Relaxed structures from a DFT study of the aqueous equilibrium [Ru(H2O)6]³⁺ + C2H6O2 ⇌ [Ru(C2H6O2)(H2O)4]³⁺ + 2 H2O; ligand, in any protonation state: ethylene glycol

They can include metastable forms and fragments. Learned potentials proposed many of the starting structures.

A dissolved species (2 C, 16 H, 7 O and 1 Ru atoms, charge +3, doublet), relaxed in B3LYP-D4 in a continuum of water:
26
pbc="F F F"
Ru 0.791 0.168 -0.72
O -2.457 0.097 0.351
C -2.121 -0.568 1.582
C -0.719 -0.2 2.01
O 0.294 -0.65 1.061
H -2.211 -1.659 1.451
H -2.807 -0.248 2.382
H -0.485 -0.676 2.971
H -0.585 0.885 2.094
O -0.414 1.859 -0.441
O 2.383 1.129 0.114
O 2.022 -1.47 -1.132
O 1.277 0.927 -2.539
O -0.824 -0.741 -1.545
H -3.421 0.114 0.237
H 0.439 -1.613 1.123
H -1.318 1.608 -0.144
H -0.077 2.488 0.223
H 3.126 0.59 0.439
H 2.198 1.815 0.782
H 2.368 -1.923 -0.342
H 1.598 -2.164 -1.669
H 2.09 0.604 -2.967
H 1.24 1.895 -2.651
H -1.632 -0.567 -0.976
H -0.755 -1.701 -1.696

A dissolved species (2 C, 14 H, 6 O and 1 Ru atoms, charge +3, doublet), relaxed in B3LYP-D4 in a continuum of water:
23
pbc="F F F"
Ru -0.342 -0.184 -0.53
O 0.915 -0.794 0.946
C 1.432 0.311 1.753
C 0.265 1.246 1.956
O -0.356 1.519 0.662
H 1.791 -0.096 2.707
H 2.254 0.79 1.201
H 0.584 2.194 2.405
H -0.52 0.783 2.569
O -0.312 -1.967 -1.602
O -1.927 -0.891 0.52
O 1.202 0.542 -1.615
O -1.621 0.553 -1.949
H 1.605 -1.449 0.729
H 0.063 2.287 0.233
H -0.501 -1.883 -2.554
H 0.527 -2.459 -1.537
H -2.287 -1.758 0.255
H -1.899 -0.86 1.493
H 1.957 0.96 -1.16
H 1.545 0.003 -2.351
H -2.131 -0.089 -2.476
H -2.243 1.242 -1.654

A dissolved species (2 C, 16 H, 7 O and 1 Ru atoms, charge +3, doublet), relaxed in B3LYP-D4 in a continuum of water:
26
pbc="F F F"
Ru 0.276 -0.235 -1.018
O -0.377 1.707 1.731
C -0.874 0.59 2.487
C -0.201 -0.691 2.047
O -0.501 -1.04 0.663
H -1.967 0.513 2.36
H -0.651 0.728 3.556
H -0.552 -1.526 2.667
H 0.892 -0.625 2.106
O -1.172 1.206 -0.836
O 1.599 0.988 0.037
O 1.686 -1.694 -1.146
O 0.996 0.585 -2.729
O -1.031 -1.355 -2.201
H -0.543 2.533 2.212
H -1.415 -1.367 0.566
H -1.053 1.716 0.005
H -1.271 1.832 -1.575
H 2.367 0.525 0.414
H 1.132 1.428 0.793
H 2.234 -1.861 -0.357
H 1.422 -2.558 -1.512
H 1.531 1.396 -2.652
H 0.382 0.695 -3.478
H -1.973 -1.166 -2.036
H -0.935 -2.32 -2.103

A dissolved species (2 C, 14 H, 6 O and 1 Ru atoms, charge +3, doublet), relaxed in B3LYP-D4 in a continuum of water:
23
pbc="F F F"
Ru 0.401 -0.471 0.247
O -1.663 -0.237 0.306
C -2.126 0.572 -0.819
C -1.111 1.655 -1.095
O 0.18 0.974 -1.167
H -2.213 -0.123 -1.665
H -3.107 0.994 -0.573
H -1.068 2.398 -0.285
H -1.3 2.144 -2.06
O 2.463 -0.665 0.048
O 0.183 -1.886 -1.192
O 0.48 -1.979 1.631
O 0.621 0.899 1.718
H -1.987 0.128 1.151
H 0.919 1.593 -1.316
H 2.888 0.073 -0.423
H 2.952 -0.768 0.885
H 0.995 -2.319 -1.515
H -0.376 -1.683 -1.965
H 1.352 -2.214 1.998
H -0.138 -1.91 2.381
H 0.13 1.74 1.674
H 1.524 1.086 2.035

A dissolved species (2 C, 16 H, 7 O and 1 Ru atoms, charge +3, doublet), relaxed in B3LYP-D4 in a continuum of water:
26
pbc="F F F"
Ru -0.77 0.027 0.787
O -0.038 0.987 -0.835
C 0.566 0.411 -2.031
C 1.984 -0.06 -1.804
O 2.007 -1.13 -0.842
H -0.097 -0.409 -2.332
H 0.553 1.194 -2.8
H 2.615 0.772 -1.449
H 2.375 -0.414 -2.77
O -2.67 0.213 0.077
O 1.127 -0.199 1.464
O -1.513 -0.901 2.433
O -0.591 -1.868 -0.091
O -0.993 1.852 1.781
H 0.304 1.884 -0.658
H 2.838 -1.626 -0.92
H -2.877 -0.204 -0.779
H -3.07 1.102 0.079
H 1.704 -0.56 0.727
H 1.554 0.597 1.829
H -1.322 -1.851 2.539
H -1.383 -0.469 3.297
H 0.294 -1.992 -0.502
H -1.244 -2.051 -0.789
H -1.085 2.626 1.197
H -0.267 2.07 2.393

A dissolved species (2 C, 14 H, 6 O and 1 Ru atoms, charge +3, doublet), relaxed in B3LYP-D4 in a continuum of water:
23
pbc="F F F"
Ru -0.091 0.6 0.275
O -1.26 -1.116 0.253
C -0.955 -1.934 -0.919
C 0.528 -1.865 -1.192
O 0.861 -0.441 -1.193
H -1.281 -2.964 -0.729
H -1.536 -1.498 -1.742
H 0.774 -2.278 -2.179
H 1.117 -2.36 -0.407
O 1.108 2.295 0.164
O -1.308 1.423 -1.126
O 1.09 -0.204 1.704
O -1.188 1.567 1.708
H 1.309 2.719 1.018
H 1.819 0.335 2.061
H -1.116 2.337 -1.406
H 1.967 2.148 -0.271
H -1.546 1.014 2.426
H 1.815 -0.284 -1.326
H 1.403 -1.123 1.611
H -0.81 2.366 2.12
H -1.183 -1.639 1.072
H -1.518 0.901 -1.922

A dissolved species (2 C, 16 H, 7 O and 1 Ru atoms, charge +3, doublet), relaxed in B3LYP-D4 in a continuum of water:
26
pbc="F F F"
Ru -0.577 -0.215 -0.85
O -0.394 1.136 0.648
C 0 0.923 2.036
C 1.489 0.714 2.192
O 1.897 -0.483 1.502
H -0.313 1.815 2.595
H -0.574 0.054 2.378
H 1.702 0.617 3.268
H 2.046 1.579 1.795
O -2.591 -0.266 -0.538
O -0.781 -1.514 -2.398
O -0.847 1.337 -2.221
O 1.434 -0.184 -1.084
O -0.353 -1.811 0.491
H -0.578 -1.175 -3.29
H 0.477 -1.723 1.014
H -0.026 1.791 -2.485
H 1.874 -0.279 -0.188
H -3.182 -0.079 -1.29
H 2.753 -0.786 1.843
H -0.187 2.041 0.351
H -0.376 -2.397 -2.316
H -0.315 -2.685 0.064
H -2.949 -1.037 -0.062
H -1.449 2.04 -1.915
H 1.818 0.587 -1.538

A dissolved species (2 C, 16 H, 7 O and 1 Ru atoms, charge +3, doublet), relaxed in B3LYP-D4 in a continuum of water:
26
pbc="F F F"
Ru -0.511 -0.224 -0.908
O -0.365 1.083 0.632
C -0.004 0.82 2.02
C 1.484 0.622 2.205
O 1.924 -0.545 1.486
H -0.341 1.686 2.605
H -0.576 -0.067 2.314
H 1.672 0.492 3.282
H 2.038 1.507 1.852
O -2.53 -0.338 -0.667
O -0.623 -1.48 -2.499
O -0.757 1.367 -2.238
O 1.508 -0.165 -1.092
O -0.315 -1.861 0.388
H -0.986 -2.373 -2.355
H 0.514 -1.811 0.914
H 0.055 1.87 -2.429
H 1.925 -0.295 -0.187
H -2.852 -0.716 0.172
H 2.783 -0.838 1.829
H -0.135 1.994 0.368
H -1.017 -1.124 -3.317
H -0.301 -2.725 -0.062
H -3.062 0.456 -0.86
H -1.417 2.027 -1.958
H 1.89 0.636 -1.494

A dissolved species with 12 outer waters (2 C, 40 H, 19 O and 1 Ru atoms, charge +3, doublet), relaxed in B3LYP-D4 in a continuum of water:
62
pbc="F F F"
Ru 1.182 -0.676 0.059
O 0.652 1.822 2.346
C -0.255 1.024 3.115
C 0.066 -0.451 2.972
O -0.096 -0.935 1.623
H -1.29 1.218 2.787
H -0.174 1.283 4.183
H -0.62 -1.027 3.61
H 1.095 -0.673 3.281
O 0.436 1.172 -0.245
O 2.583 0.272 1.327
O 2.01 -2.507 0.381
O 2.419 -0.442 -1.544
O -0.13 -1.519 -1.327
H 0.66 2.752 2.692
H -1.092 -1.051 1.419
H 0.313 1.691 0.587
H -0.165 1.444 -1.006
H 3.062 -0.286 1.999
H 2.1 0.969 1.841
H 2.098 -2.822 1.34
H 1.612 -3.237 -0.157
H 3.187 0.171 -1.361
H 1.945 -0.119 -2.375
H -1.11 -1.339 -1.292
H -0.018 -2.496 -1.406
O -2.616 -1.174 1.278
H -2.793 -1.195 0.303
H -2.938 -2.022 1.621
O -5.249 2.618 -1.265
H -5.533 2.181 -0.446
H -4.886 3.469 -0.971
O 1.154 0.485 -3.65
H 0.797 -0.223 -4.208
H 0.366 0.95 -3.281
O 3.918 -1.081 3.227
H 3.902 -0.598 4.069
H 4.858 -1.218 3.028
O 2.267 -3.233 2.864
H 2.721 -4.083 2.975
H 2.917 -2.547 3.146
O 0.66 4.319 3.351
H 0.128 4.95 2.839
H 1.545 4.716 3.384
O 4.378 1.114 -0.643
H 4.322 2.05 -0.888
H 3.902 1.041 0.211
O -2.77 -1.17 -1.4
H -3.204 -1.919 -1.836
H -3.07 -0.35 -1.882
O -3.42 1.101 -2.636
H -4.083 1.655 -2.156
H -3.729 1.027 -3.572
O -0.877 1.861 -2.37
H -0.82 2.813 -2.545
H -1.838 1.615 -2.486
O 0.639 -4.133 -1.282
H 1.076 -4.515 -2.06
H 0.076 -4.839 -0.924
O -4.254 0.894 -5.244
H -4.414 -0.022 -5.524
H -3.599 1.229 -5.876

A dissolved species with 12 outer waters (2 C, 38 H, 18 O and 1 Ru atoms, charge +3, doublet), relaxed in B3LYP-D4 in a continuum of water:
59
pbc="F F F"
Ru 0.157 -0.547 -0.411
O -1.853 -0.74 -0.524
C -2.44 -0.003 -1.626
C -1.639 1.262 -1.832
O -0.249 0.867 -1.891
H -2.395 -0.652 -2.512
H -3.487 0.222 -1.383
H -1.783 1.963 -0.996
H -1.915 1.75 -2.778
O 2.149 -0.31 -0.38
O 0.322 -1.887 -1.935
O 0.446 -2.078 1.015
O -0.033 0.854 1.08
H -2.433 -0.725 0.319
H 0.351 1.689 -1.911
H 2.647 0.222 -1.095
H 2.617 -0.416 0.482
H 0.673 -2.782 -1.654
H 0.846 -1.554 -2.717
H 1.291 -1.907 1.501
H -0.265 -2.098 1.728
H 0.483 1.7 0.937
H 0.188 0.541 2.009
O 0.493 5.04 -3.398
H 1.193 5.407 -3.963
H -0.221 4.81 -4.014
O 1.304 3.143 0.809
H 0.832 3.883 1.225
H 2.175 3.122 1.237
O -2.546 1.949 1.874
H -1.677 1.692 1.501
H -2.939 2.538 1.212
O 3.187 0.945 -2.352
H 2.77 0.374 -3.033
H 2.624 1.754 -2.324
O 0.498 -0.022 3.512
H -0.184 -0.74 3.54
H 0.304 0.579 4.247
O -1.307 -1.963 2.962
H -1.573 -2.787 3.439
H -2.124 -1.556 2.594
O -3.269 -0.606 1.598
H -4.213 -0.81 1.51
H -3.191 0.37 1.779
O 1.321 2.903 -1.923
H 1.03 3.688 -2.451
H 1.36 3.172 -0.978
O 1.753 -0.868 -3.962
H 1.178 -0.435 -4.614
H 2.272 -1.511 -4.472
O 2.678 -1.016 2.164
H 2.112 -0.582 2.841
H 3.413 -1.436 2.635
O -2.036 -4.237 4.301
H -2.127 -5.005 3.714
H -1.38 -4.513 4.962
O 1.156 -4.104 -0.779
H 0.87 -3.671 0.053
H 0.584 -4.881 -0.876
